Relaxed structures from a DFT study of B at the coincidence interface of Rh(111) with O-terminated α-quartz SiO2(0001)

They can include metastable forms and reference structures, such as a clean host or a free molecule. Learned potentials proposed many of the starting structures, and made any amorphous part.

A periodic cell (BO48Rh92Si20), relaxed in r2SCAN with the first 25 atoms held:
161
Lattice="9.4058 2.3273 0 -6.7184 6.982 0 1.2485 0.1723 25.9086" pbc="T T T"
Si 6.759 2.801 22.11
Si -1.368 5.138 22.058
Si 3.538 5.823 22.062
Si 2.086 1.313 22.208
O 3.373 4.377 22.746
O -1.417 3.805 22.944
O 6.399 4.162 22.872
O -1.533 6.417 23.088
O -4.511 6.906 23.083
O 6.554 1.607 23.213
O 1.36 2.375 23.244
O 3.611 6.901 23.314
Rh -2.983 6.443 24.559
Rh 3.714 4.147 24.734
Rh -0.254 1.803 24.829
Rh 5.121 1.808 24.815
Rh 1.062 4.144 24.845
Rh 6.403 4.155 24.824
Rh -0.327 6.392 24.82
Rh 5.032 6.444 24.834
Rh 1.053 8.769 24.837
Rh 3.719 8.832 24.817
Rh 2.431 1.874 24.937
Rh -1.655 4.065 24.865
Rh 2.333 6.461 24.858
Rh 2.515 0.867 1.037
Rh 3.832 3.198 1.03
Rh 6.526 3.209 1.032
Rh -2.915 5.523 1.042
Rh -0.211 5.516 1.024
Rh 5.147 5.525 1.041
Rh 1.161 7.863 1.04
Rh -0.187 0.85 1.095
Rh -1.555 3.198 1.095
Rh 1.165 3.206 1.104
Rh 2.486 5.517 1.103
Rh -1.539 7.836 1.109
Rh 3.852 7.856 1.051
Rh -0.187 2.402 3.25
Rh 2.502 2.399 3.242
Rh 7.872 2.394 3.232
Rh -4.226 4.74 3.224
Rh 3.845 4.724 3.241
Rh 6.535 4.721 3.25
Rh -0.194 7.049 3.24
Rh -5.563 7.055 3.242
Rh 5.192 2.397 3.263
Rh -1.543 4.722 3.255
Rh 1.153 4.737 3.255
Rh -2.868 7.052 3.272
Rh 2.497 7.05 3.271
Rh 1.166 1.622 5.437
Rh 6.535 1.627 5.444
Rh -2.88 3.947 5.429
Rh 2.508 3.95 5.435
Rh 7.882 3.946 5.435
Rh -0.185 3.955 5.429
Rh 5.193 3.952 5.438
Rh -4.217 6.273 5.445
Rh -1.528 6.278 5.436
Rh 1.168 6.287 5.44
Rh 3.845 6.278 5.445
Rh 2.507 8.606 5.444
Rh 3.85 1.623 5.451
Rh -0.177 0.847 7.625
Rh 2.497 0.85 7.637
Rh -1.511 3.169 7.615
Rh 1.161 3.186 7.621
Rh 3.847 3.176 7.637
Rh 6.552 3.171 7.641
Rh -2.871 5.501 7.616
Rh -0.165 5.516 7.599
Rh 2.513 5.509 7.645
Rh 5.204 5.507 7.623
Rh -1.517 7.828 7.644
Rh 1.18 7.834 7.646
Rh 3.846 7.833 7.653
Rh -0.16 2.386 9.768
Rh 2.522 2.389 9.812
Rh 5.214 2.406 9.78
Rh -1.539 4.71 9.761
Rh 1.213 4.742 9.834
Rh 3.858 4.741 9.786
Rh 6.553 4.697 9.822
Rh -2.867 7.035 9.787
Rh -0.167 7.037 9.797
Rh 5.199 7.057 9.808
Rh 7.893 2.373 9.879
Rh -5.544 7.022 9.851
Rh 2.509 7.049 9.916
Rh 1.216 1.628 11.927
Rh 3.868 1.593 11.885
Rh -2.835 3.939 11.913
Rh -0.166 3.954 11.893
Rh 5.201 3.967 11.931
Rh -1.514 6.224 11.88
Rh 6.532 1.659 11.98
Rh 2.533 3.953 11.985
Rh 7.906 3.972 11.975
Rh 3.876 6.302 11.988
Rh 2.54 8.618 12.041
Rh -4.172 6.285 12.072
Rh 1.136 6.293 12.072
O 5.082 1.457 13.738
B 0.072 3.187 13.741
O 3.781 3.702 13.661
O 5.71 5.879 13.702
O 2.869 8.903 13.993
O -0.768 2.109 14.062
O 0.492 6.452 14.114
O -3.63 6.176 14.242
Rh -1.591 6.538 14.332
O 0.891 3.793 14.644
Si 4.24 2.551 14.69
Si -3.489 4.656 14.84
Si 8.982 3.041 14.94
Si 1.153 5.357 15.104
O 3.084 1.715 15.445
O -1.893 4.76 15.409
O 2.688 5.741 15.381
O 7.646 2.528 15.647
O 5.18 3.193 15.834
O 0.552 1.3 16.06
O 5.095 6.515 16.136
O 0.39 5.361 16.536
Si 2.027 1.499 16.646
Si 3.603 6.167 16.647
Si 6.434 2.622 16.683
Si -1.083 4.808 16.876
O -0.636 8.129 17.227
O -1.147 3.312 17.419
O 3.102 7.512 17.385
O -4.475 7.141 17.529
O 2.078 2.789 17.598
O 3.593 4.957 17.7
O 6.737 3.573 17.936
O -1.677 5.86 17.938
Si 3.852 8.574 18.36
Si 2.652 3.952 18.541
Si -1.044 7.247 18.522
Si 7.371 4.908 18.563
O 9.337 2.413 19.005
O 6.188 5.887 18.994
O 1.382 4.708 19.17
O -2.225 7.967 19.338
O 0.251 7.015 19.467
O 4.674 7.904 19.558
O 3.549 3.388 19.739
O -1.094 2.291 19.838
Si 5.688 6.838 20.191
Si 9.116 3.305 20.335
Si 1.036 5.839 20.265
Si 4.344 2.176 20.42
O 5.824 2.646 20.81
O 1.192 1.297 20.872
O -2.481 5.264 20.895
O 2.375 6.318 21.025
O 4.924 5.936 21.262
O 0.08 5.213 21.379
O 8.28 2.636 21.539
O 3.581 1.663 21.737

A periodic cell (BO48Rh92Si20), relaxed in r2SCAN with the first 25 atoms held:
161
Lattice="9.4058 2.3273 0 -6.7184 6.982 0 1.2485 0.1723 25.9086" pbc="T T T"
Si 6.759 2.801 22.11
Si -1.368 5.138 22.058
Si 3.538 5.823 22.062
Si 2.086 1.313 22.208
O 3.373 4.377 22.746
O -1.417 3.805 22.944
O 6.399 4.162 22.872
O -1.533 6.417 23.088
O -4.511 6.906 23.083
O 6.554 1.607 23.213
O 1.36 2.375 23.244
O 3.611 6.901 23.314
Rh -2.983 6.443 24.559
Rh 3.714 4.147 24.734
Rh -0.254 1.803 24.829
Rh 5.121 1.808 24.815
Rh 1.062 4.144 24.845
Rh 6.403 4.155 24.824
Rh -0.327 6.392 24.82
Rh 5.032 6.444 24.834
Rh 1.053 8.769 24.837
Rh 3.719 8.832 24.817
Rh 2.431 1.874 24.937
Rh -1.655 4.065 24.865
Rh 2.333 6.461 24.858
Rh 2.491 0.868 1.04
Rh 3.807 3.201 1.028
Rh 6.504 3.211 1.032
Rh -2.941 5.524 1.044
Rh -0.235 5.519 1.026
Rh 5.126 5.528 1.042
Rh 1.137 7.865 1.044
Rh -0.211 0.853 1.099
Rh -1.581 3.201 1.1
Rh 1.136 3.205 1.104
Rh 2.458 5.518 1.104
Rh -1.565 7.836 1.109
Rh 3.825 7.855 1.056
Rh 2.45 2.405 3.244
Rh 7.821 2.4 3.233
Rh -4.275 4.743 3.232
Rh 3.79 4.729 3.24
Rh -5.612 7.057 3.246
Rh -0.246 7.051 3.246
Rh -0.239 2.406 3.256
Rh 5.139 2.403 3.256
Rh -1.597 4.723 3.268
Rh 1.099 4.74 3.257
Rh 6.478 4.725 3.258
Rh -2.918 7.056 3.273
Rh 2.442 7.054 3.274
Rh 1.091 1.631 5.444
Rh 3.772 1.625 5.449
Rh 6.456 1.631 5.437
Rh -2.954 3.953 5.447
Rh -0.259 3.961 5.441
Rh 2.428 3.951 5.44
Rh 5.113 3.956 5.436
Rh 7.806 3.953 5.438
Rh -4.291 6.284 5.449
Rh 3.771 6.281 5.448
Rh 2.43 8.613 5.442
Rh -1.6 6.28 5.452
Rh 1.093 6.291 5.451
Rh -0.272 0.863 7.626
Rh 2.401 0.86 7.65
Rh -1.606 3.176 7.636
Rh 1.068 3.19 7.642
Rh 3.749 3.188 7.629
Rh 6.447 3.178 7.632
Rh -2.961 5.499 7.646
Rh -0.269 5.504 7.636
Rh 5.105 5.512 7.633
Rh -1.624 7.833 7.636
Rh 1.079 7.824 7.625
Rh 3.748 7.839 7.64
Rh 2.411 5.497 7.655
Rh -0.288 2.403 9.824
Rh 5.06 2.414 9.763
Rh 7.749 2.384 9.801
Rh -1.617 4.698 9.826
Rh 3.694 4.728 9.822
Rh 6.402 4.702 9.812
Rh -2.992 7.048 9.792
Rh -5.665 7.053 9.82
Rh -0.302 7.063 9.782
Rh 5.062 7.06 9.799
Rh 2.37 2.399 9.892
Rh 1.071 4.739 9.875
Rh 2.364 7.083 9.869
Rh 3.725 1.603 11.909
Rh 6.378 1.691 11.937
Rh -3 3.99 11.884
Rh 5.005 3.989 11.948
Rh -1.656 6.256 11.889
Rh 3.687 6.323 11.932
Rh 1.045 1.583 11.991
Rh -0.277 3.991 12.033
Rh 7.666 4.001 11.979
Rh 0.99 6.413 12.041
Rh 2.371 8.625 11.977
Rh -4.317 6.257 12.052
Rh 2.354 4.011 12.191
O 9.538 2.811 13.629
O 4.958 1.429 13.657
B 7.199 4.944 13.735
O 3.948 3.787 13.822
O 1.075 4.153 13.837
O 6.134 5.828 13.943
O 0.353 6.695 14.149
O -3.773 6.126 14.301
Rh -1.684 6.578 14.351
O -1.43 2.349 14.794
Si 4.461 2.585 14.76
Si 1.158 5.449 14.829
Si 9.039 3.456 15.011
Si -3.473 4.722 15.031
O 2.64 5.986 15.227
O 5.754 3.058 15.593
O -1.949 4.935 15.623
O 0.877 1.817 15.724
O 3.461 1.841 15.798
O 8.272 2.416 15.988
O 5.013 6.456 16.176
O 0.519 5.038 16.276
Si 3.49 6.101 16.597
Si 2.129 1.549 16.675
Si 6.817 2.539 16.695
Si -0.925 4.773 16.912
O -0.355 8.076 17.234
O -4.705 7.03 17.275
O 3.459 4.709 17.402
O -1.069 3.301 17.495
O 3.032 7.298 17.572
O 2.026 2.572 17.907
O 6.8 3.569 17.929
O -1.373 5.855 18.013
Si 3.788 8.513 18.335
Si 2.624 3.916 18.543
Si 7.39 4.908 18.593
Si -0.901 7.312 18.551
O 9.317 2.391 19.009
O 6.189 5.89 18.981
O 1.416 4.816 19.111
O 4.555 1.095 19.204
O 4.758 7.986 19.498
O 0.298 7.132 19.616
O 3.605 3.51 19.749
O 8.292 4.601 19.89
Si 5.696 6.867 20.17
Si 9.107 3.281 20.349
Si 1.046 5.865 20.29
Si 4.353 2.223 20.371
O 5.828 2.66 20.807
O 1.177 1.279 20.882
O -2.473 5.276 20.888
O 2.373 6.331 21.055
O 4.906 5.979 21.233
O 0.078 5.173 21.353
O 8.28 2.604 21.551
O 3.563 1.651 21.65

A periodic cell (BO48Rh92Si20), relaxed in r2SCAN with the first 25 atoms held:
161
Lattice="9.4058 2.3273 0 -6.7184 6.982 0 1.2485 0.1723 25.9086" pbc="T T T"
Si 6.759 2.801 22.11
Si -1.368 5.138 22.058
Si 3.538 5.823 22.062
Si 2.086 1.313 22.208
O 3.373 4.377 22.746
O -1.417 3.805 22.944
O 6.399 4.162 22.872
O -1.533 6.417 23.088
O -4.511 6.906 23.083
O 6.554 1.607 23.213
O 1.36 2.375 23.244
O 3.611 6.901 23.314
Rh -2.983 6.443 24.559
Rh 3.714 4.147 24.734
Rh -0.254 1.803 24.829
Rh 5.121 1.808 24.815
Rh 1.062 4.144 24.845
Rh 6.403 4.155 24.824
Rh -0.327 6.392 24.82
Rh 5.032 6.444 24.834
Rh 1.053 8.769 24.837
Rh 3.719 8.832 24.817
Rh 2.431 1.874 24.937
Rh -1.655 4.065 24.865
Rh 2.333 6.461 24.858
Rh 2.496 0.871 1.038
Rh 3.813 3.204 1.028
Rh 6.509 3.214 1.032
Rh -2.935 5.527 1.043
Rh -0.23 5.521 1.027
Rh 5.132 5.533 1.042
Rh 1.143 7.87 1.043
Rh -0.205 0.858 1.099
Rh -1.574 3.203 1.097
Rh 1.141 3.211 1.102
Rh 2.465 5.523 1.103
Rh -1.559 7.839 1.105
Rh 3.83 7.86 1.056
Rh 2.461 2.412 3.241
Rh 7.833 2.408 3.235
Rh 3.803 4.735 3.239
Rh -4.262 4.751 3.228
Rh -5.601 7.064 3.246
Rh -0.233 7.059 3.243
Rh -0.227 2.415 3.258
Rh 5.15 2.41 3.251
Rh -1.582 4.73 3.268
Rh 1.113 4.749 3.253
Rh 6.491 4.732 3.254
Rh -2.907 7.064 3.266
Rh 2.456 7.064 3.276
Rh 1.108 1.639 5.445
Rh 3.788 1.634 5.444
Rh 6.476 1.644 5.435
Rh -2.931 3.965 5.439
Rh -0.246 3.969 5.446
Rh 2.442 3.962 5.433
Rh 5.131 3.965 5.434
Rh 7.826 3.964 5.439
Rh -4.273 6.293 5.444
Rh -1.585 6.293 5.449
Rh 1.105 6.302 5.444
Rh 3.788 6.294 5.441
Rh 2.448 8.626 5.449
Rh -0.252 0.872 7.642
Rh 2.424 0.871 7.646
Rh -1.587 3.19 7.646
Rh 1.083 3.201 7.636
Rh 3.766 3.2 7.626
Rh 6.469 3.193 7.632
Rh -2.94 5.511 7.642
Rh -0.247 5.521 7.637
Rh 2.426 5.518 7.632
Rh 5.119 5.531 7.606
Rh -1.602 7.832 7.613
Rh 1.096 7.854 7.639
Rh 3.774 7.85 7.648
Rh 5.091 2.4 9.734
Rh 6.476 4.747 9.771
Rh 1.072 4.774 9.824
Rh 3.722 4.754 9.792
Rh -5.632 7.066 9.82
Rh -2.966 7.07 9.8
Rh -0.282 7.093 9.789
Rh 5.106 7.071 9.8
Rh -0.254 2.421 9.856
Rh 2.408 2.419 9.879
Rh 7.783 2.437 9.857
Rh -1.6 4.72 9.855
Rh 2.387 7.094 9.855
Rh 5.103 3.997 11.835
Rh 3.765 1.69 11.936
Rh 6.407 1.73 11.947
Rh -2.943 3.973 11.938
Rh -1.633 6.291 11.9
Rh 3.722 6.324 11.928
Rh 1.105 1.581 12.01
Rh -0.225 4.023 12.037
Rh 2.375 4.035 12.019
Rh 7.778 4.032 12.043
Rh -4.27 6.271 12.037
Rh 1.01 6.433 12.024
Rh 2.424 8.635 11.993
O 4.82 1.524 13.747
O 9.863 2.557 13.662
B 4.835 4.749 13.66
O 1.267 4.235 13.782
O 7.942 4.3 14.046
O 5.6 5.863 13.974
O 0.323 6.711 14.122
O -3.764 6.166 14.341
Rh -1.734 6.592 14.347
O 4.099 4.033 14.556
Si 9.048 3.411 14.797
Si 1.184 5.504 14.807
Si 4.492 2.523 15.026
Si -3.59 4.735 15.067
O 2.603 6.138 15.295
O -1.979 4.799 15.466
O 0.799 1.92 15.578
O 5.859 2.804 15.763
O 3.396 1.807 15.941
O 8.401 2.467 15.973
O 0.484 5.007 16.196
O 4.975 6.577 16.33
Si 1.949 1.584 16.646
Si 3.444 6.135 16.677
Si 7.018 2.446 16.796
Si -0.975 4.753 16.798
O -4.904 7.064 17.234
O -1.125 3.3 17.428
O 3.392 4.692 17.393
O -0.047 7.972 17.368
O 2.954 7.257 17.717
O 1.853 2.599 17.89
O -1.427 5.879 17.863
O 6.896 3.518 17.992
Si 3.734 8.517 18.37
Si 2.556 3.89 18.531
Si -0.88 7.256 18.547
Si 7.41 4.913 18.591
O 6.184 5.863 18.988
O 4.579 1.111 19.128
O 9.273 2.372 19.077
O 1.381 4.807 19.133
O 4.809 8.027 19.462
O 3.564 3.458 19.707
O 0.164 7.026 19.747
O -1.063 2.339 19.884
Si 5.705 6.881 20.151
Si 4.355 2.197 20.335
Si 1.028 5.812 20.348
Si 9.104 3.325 20.368
O 5.816 2.656 20.809
O 1.181 1.296 20.883
O -2.437 5.271 20.855
O 2.367 6.324 21.062
O 4.901 6.019 21.227
O 0.121 5.094 21.445
O 3.565 1.618 21.619
O 8.282 2.651 21.572

A periodic cell (BO48Rh92Si20), relaxed in r2SCAN with the first 25 atoms held:
161
Lattice="9.4058 2.3273 0 -6.7184 6.982 0 1.2485 0.1723 25.9086" pbc="T T T"
Si 6.759 2.801 22.11
Si -1.368 5.138 22.058
Si 3.538 5.823 22.062
Si 2.086 1.313 22.208
O 3.373 4.377 22.746
O -1.417 3.805 22.944
O 6.399 4.162 22.872
O -1.533 6.417 23.088
O -4.511 6.906 23.083
O 6.554 1.607 23.213
O 1.36 2.375 23.244
O 3.611 6.901 23.314
Rh -2.983 6.443 24.559
Rh 3.714 4.147 24.734
Rh -0.254 1.803 24.829
Rh 5.121 1.808 24.815
Rh 1.062 4.144 24.845
Rh 6.403 4.155 24.824
Rh -0.327 6.392 24.82
Rh 5.032 6.444 24.834
Rh 1.053 8.769 24.837
Rh 3.719 8.832 24.817
Rh 2.431 1.874 24.937
Rh -1.655 4.065 24.865
Rh 2.333 6.461 24.858
Rh 2.506 0.873 1.041
Rh 3.822 3.204 1.031
Rh 6.518 3.214 1.032
Rh -2.926 5.527 1.046
Rh -0.22 5.521 1.026
Rh 5.138 5.53 1.04
Rh 1.151 7.868 1.044
Rh -0.194 0.858 1.098
Rh -1.564 3.205 1.098
Rh 1.155 3.212 1.105
Rh 2.475 5.524 1.108
Rh -1.547 7.838 1.11
Rh 3.84 7.861 1.055
Rh 2.482 2.41 3.244
Rh 7.853 2.408 3.235
Rh 3.822 4.733 3.244
Rh 6.511 4.734 3.245
Rh -4.245 4.75 3.227
Rh -5.582 7.064 3.248
Rh -0.21 7.06 3.247
Rh -0.207 2.413 3.257
Rh 5.174 2.409 3.259
Rh -1.564 4.731 3.265
Rh 1.131 4.747 3.262
Rh -2.884 7.064 3.275
Rh 2.476 7.06 3.283
Rh 1.135 1.646 5.442
Rh 3.823 1.642 5.448
Rh 6.507 1.644 5.446
Rh -2.907 3.962 5.437
Rh -0.213 3.973 5.443
Rh 2.478 3.966 5.446
Rh 5.163 3.968 5.436
Rh 7.852 3.967 5.443
Rh -4.244 6.295 5.445
Rh -1.549 6.29 5.448
Rh 3.818 6.291 5.448
Rh 2.477 8.625 5.449
Rh 1.143 6.299 5.457
Rh -0.216 0.877 7.632
Rh 2.468 0.871 7.624
Rh -1.548 3.196 7.642
Rh 1.124 3.211 7.642
Rh 3.809 3.2 7.647
Rh 6.516 3.198 7.646
Rh -2.89 5.512 7.632
Rh -0.2 5.531 7.629
Rh 5.167 5.518 7.604
Rh 3.813 7.845 7.646
Rh -1.536 7.858 7.624
Rh 1.147 7.853 7.649
Rh 2.474 5.523 7.692
Rh -2.887 7.073 9.746
Rh -0.229 2.419 9.826
Rh 2.48 2.413 9.826
Rh 5.156 2.43 9.785
Rh -1.547 4.713 9.845
Rh 3.794 4.739 9.846
Rh 6.493 4.727 9.847
Rh -5.606 7.081 9.77
Rh -0.223 7.065 9.802
Rh 5.163 7.055 9.767
Rh 7.827 2.401 9.865
Rh 1.156 4.742 9.89
Rh 2.468 7.062 9.905
Rh 3.807 1.616 11.906
Rh 1.137 1.661 11.913
Rh -2.885 3.989 11.939
Rh -4.288 6.344 11.906
Rh -1.614 6.272 11.907
Rh 6.463 1.689 11.972
Rh -0.201 4 12.021
Rh 5.146 3.986 11.958
Rh 7.851 3.982 12.005
Rh 3.837 6.349 11.99
Rh 2.46 8.647 11.988
Rh 1.066 6.408 12.053
Rh 2.458 4.032 12.215
O 5.003 1.408 13.735
O 5.566 6.018 13.707
O 3.928 3.74 13.774
O 1.113 4.106 13.811
B -4.901 6.459 13.788
O 8.098 3.985 13.978
O 0.318 6.612 14.16
O 3.202 8.94 14.214
Rh -1.701 6.54 14.412
O -3.889 6.157 14.733
Si 4.417 2.577 14.773
Si 1.15 5.377 14.838
Si 9.027 3.17 14.963
Si 5.856 6.857 15.013
O 2.616 5.926 15.277
O -1.962 4.7 15.436
O 0.748 1.772 15.643
O 3.335 1.85 15.746
O 5.633 3.111 15.681
O 8.16 2.422 16.1
O 0.468 4.917 16.248
O 5.045 6.292 16.26
Si 2.002 1.544 16.625
Si 3.491 6.019 16.638
Si 6.691 2.527 16.751
Si -1.007 4.645 16.806
O -0.494 8.033 17.194
O -4.803 7.033 17.25
O -1.196 3.178 17.397
O 3.413 4.632 17.434
O 3.043 7.24 17.588
O 1.901 2.546 17.869
O -1.467 5.768 17.873
O 6.69 3.485 18.043
Si 3.765 8.484 18.338
Si -0.97 7.196 18.492
Si 2.576 3.827 18.554
Si 7.336 4.848 18.597
O 9.291 2.33 19.042
O 6.176 5.865 19.002
O 1.39 4.718 19.161
O -2.188 7.948 19.241
O 0.267 7.017 19.514
O 4.781 7.991 19.478
O 3.587 3.385 19.716
O -1.092 2.266 19.852
Si 5.699 6.869 20.169
Si 9.112 3.274 20.346
Si 1.044 5.825 20.284
Si 4.363 2.135 20.37
O 5.829 2.608 20.808
O 1.184 1.28 20.874
O -2.454 5.269 20.87
O 2.379 6.318 21.028
O 4.91 5.995 21.244
O 0.092 5.19 21.393
O 8.283 2.625 21.562
O 3.575 1.622 21.674

A periodic cell (BO48Rh91Si20), relaxed in r2SCAN with the first 25 atoms held:
160
Lattice="9.4058 2.3273 0 -6.7184 6.982 0 1.2485 0.1723 25.9086" pbc="T T T"
Si 6.759 2.801 22.11
Si -1.368 5.138 22.058
Si 3.538 5.823 22.062
Si 2.086 1.313 22.208
O 3.373 4.377 22.746
O -1.417 3.805 22.944
O 6.399 4.162 22.872
O -1.533 6.417 23.088
O -4.511 6.906 23.083
O 6.554 1.607 23.213
O 1.36 2.375 23.244
O 3.611 6.901 23.314
Rh -2.983 6.443 24.559
Rh 3.714 4.147 24.734
Rh -0.254 1.803 24.829
Rh 5.121 1.808 24.815
Rh 1.062 4.144 24.845
Rh 6.403 4.155 24.824
Rh -0.327 6.392 24.82
Rh 5.032 6.444 24.834
Rh 1.053 8.769 24.837
Rh 3.719 8.832 24.817
Rh 2.431 1.874 24.937
Rh -1.655 4.065 24.865
Rh 2.333 6.461 24.858
Rh 2.512 0.877 1.043
Rh 3.829 3.207 1.032
Rh 6.524 3.22 1.038
Rh -0.213 5.524 1.029
Rh 5.148 5.535 1.047
Rh 1.159 7.873 1.045
Rh -0.188 0.863 1.105
Rh -1.557 3.21 1.107
Rh 1.161 3.215 1.11
Rh -2.915 5.531 1.054
Rh 2.485 5.527 1.112
Rh -1.54 7.844 1.116
Rh 3.851 7.867 1.057
Rh 7.869 2.414 3.238
Rh -4.226 4.762 3.242
Rh -0.196 7.066 3.249
Rh -0.191 2.421 3.268
Rh 2.499 2.422 3.254
Rh 5.188 2.417 3.27
Rh -1.546 4.741 3.283
Rh 3.841 4.746 3.253
Rh 6.526 4.741 3.267
Rh 1.15 4.756 3.263
Rh -5.562 7.075 3.254
Rh -2.87 7.074 3.284
Rh 2.494 7.071 3.283
Rh 1.161 1.655 5.461
Rh 3.842 1.651 5.465
Rh 6.528 1.657 5.452
Rh -2.881 3.97 5.468
Rh -0.189 3.98 5.455
Rh 2.5 3.978 5.457
Rh 5.182 3.977 5.451
Rh 7.878 3.976 5.452
Rh -4.219 6.315 5.464
Rh -1.527 6.3 5.467
Rh 1.162 6.314 5.451
Rh 3.844 6.314 5.461
Rh 2.502 8.639 5.454
Rh 5.186 5.541 7.632
Rh -0.172 5.553 7.631
Rh 1.168 7.871 7.639
Rh -0.181 0.884 7.656
Rh 2.49 0.891 7.672
Rh -1.518 3.204 7.664
Rh 1.159 3.22 7.659
Rh 3.838 3.217 7.658
Rh 6.538 3.204 7.656
Rh -2.871 5.538 7.654
Rh 2.5 5.53 7.668
Rh -1.531 7.875 7.663
Rh 3.838 7.856 7.657
Rh 5.172 2.477 9.826
Rh -1.507 4.728 9.834
Rh 6.551 4.756 9.798
Rh -2.885 7.089 9.801
Rh -0.174 7.105 9.798
Rh 5.189 7.097 9.807
Rh -0.147 2.44 9.852
Rh 7.892 2.443 9.872
Rh 2.479 2.452 9.949
Rh 1.199 4.775 9.862
Rh 3.812 4.764 9.855
Rh -5.544 7.091 9.852
Rh 2.519 7.087 9.926
Rh 3.888 1.654 11.915
Rh -2.836 3.996 11.921
Rh -0.117 4.047 11.949
Rh 5.213 4.013 11.925
Rh -1.523 6.285 11.872
Rh 6.525 1.743 11.971
Rh 7.894 4.056 12.019
Rh -4.183 6.316 12.048
Rh 3.871 6.339 11.996
Rh 1.122 6.458 12.026
Rh 2.523 8.676 12.017
Rh 1.291 1.732 12.232
B 2.017 3.181 13.553
O 5.386 5.816 13.604
O 9.853 2.568 13.727
O 4.861 1.372 13.774
O 1.109 4.193 13.827
O 8.002 4.433 14.002
O 0.314 6.661 14.125
O 3.202 3.331 14.24
O -3.767 6.052 14.249
Rh -1.755 6.444 14.318
Si 8.976 3.438 14.798
Si 5.754 6.841 14.808
Si 1.112 5.494 14.883
Si 4.237 2.312 14.97
O -2.039 4.614 15.325
O 2.583 5.991 15.285
O 0.751 1.843 15.672
O 5.474 3.062 15.662
O 8.095 2.534 15.84
O 3.388 1.443 16.026
O 4.978 6.374 16.144
O 0.392 4.961 16.225
Si 6.688 2.553 16.629
Si 3.487 5.97 16.63
Si 1.91 1.399 16.706
Si -1.115 4.671 16.714
O -0.384 8.046 17.141
O -5.046 6.886 17.231
O 3.375 4.512 17.311
O -1.21 3.234 17.386
O -1.566 5.838 17.738
O 3.002 7.048 17.726
O 1.888 2.428 17.941
O 6.711 3.511 17.921
Si -0.956 7.205 18.405
Si 3.666 8.356 18.409
Si 2.581 3.759 18.517
Si 7.335 4.848 18.555
O 6.161 5.837 19.001
O 9.208 2.206 19.124
O 1.419 4.665 19.146
O -2.149 7.97 19.184
O 0.254 6.938 19.44
O 4.774 7.973 19.503
O 3.641 3.393 19.665
O 8.311 4.545 19.801
Si 5.703 6.846 20.174
Si 4.383 2.13 20.337
Si 1.049 5.785 20.251
Si 9.099 3.246 20.359
O 5.848 2.591 20.798
O 1.173 1.264 20.874
O -2.449 5.254 20.863
O 2.377 6.295 21.011
O 4.918 5.98 21.257
O 0.09 5.182 21.378
O 3.565 1.619 21.63
O 8.293 2.647 21.61
